Relaxed crystal structures

Ca3Nb4O12F2 (R-3m), relaxed in HSE06:
{"group": "R-3m", "cell": {"a": 7.404, "c": 17.791}, "sites": [["Ca", "9d", 0.5, 0, 0.5], ["Nb", "3b", 0, 0, 0.5], ["Nb", "9e", 0.5, 0, 0], ["O", "18h", 0.123, 0.877, 0.6909], ["O", "18h", 0.1297, 0.8703, 0.4414], ["F", "6c", 0, 0, 0.1378]]}

RuGe (P213), relaxed in HSE06:
{"group": "P2_13", "cell": {"a": 4.827}, "sites": [["Ru", "4a", 0.3719, 0.3719, 0.3719], ["Ge", "4a", 0.6634, 0.6634, 0.6634]]}

BaSrNBr (R-3m), relaxed in HSE06:
{"group": "R-3m", "cell": {"a": 4.023, "c": 45.856}, "sites": [["Ba", "6c", 0, 0, 0.1113], ["Sr", "6c", 0, 0, 0.3839], ["N", "6c", 0, 0, 0.2543], ["Br", "3a", 0, 0, 0], ["Br", "3b", 0, 0, 0.5]]}

Cs2SiH6 (Fm-3m), relaxed in HSE06:
{"group": "Fm-3m", "cell": {"a": 8.529}, "sites": [["Cs", "8c", 0.25, 0.25, 0.25], ["Si", "4a", 0, 0, 0], ["H", "24e", 0.1884, 0, 0]]}

Lu2CdS4 (Fd-3m), relaxed in HSE06:
{"group": "Fd-3m", "origin": 2, "cell": {"a": 11.098}, "sites": [["Lu", "16c", 0, 0, 0], ["Cd", "8b", 0.375, 0.375, 0.375], ["S", "32e", 0.2419, 0.2419, 0.2419]]}

Y2CdS4 (Fd-3m), relaxed in HSE06:
{"group": "Fd-3m", "origin": 2, "cell": {"a": 11.245}, "sites": [["Y", "16c", 0, 0, 0], ["Cd", "8b", 0.375, 0.375, 0.375], ["S", "32e", 0.2428, 0.2428, 0.2428]]}

Na4P2S6 (C2/m), relaxed in HSE06:
{"group": "C2/m", "cell": {"a": 6.805, "b": 11.249, "c": 7.579, "beta": 106.75}, "sites": [["Na", "4g", 0, 0.1628, 0], ["Na", "4h", 0, 0.3186, 0.5], ["P", "4i", 0.4471, 0, 0.8444], ["S", "4i", 0.2961, 0, 0.2404], ["S", "8j", 0.2193, 0.3496, 0.2291]]}

BaSrNBr (R3m), relaxed in HSE06:
{"group": "R3m", "cell": {"a": 4.02, "c": 22.981}, "sites": [["N", "3a", 0, 0, 0], ["Ba", "3a", 0, 0, 0.271], ["Br", "3a", 0, 0, 0.4901], ["Sr", "3a", 0, 0, 0.7256]]}
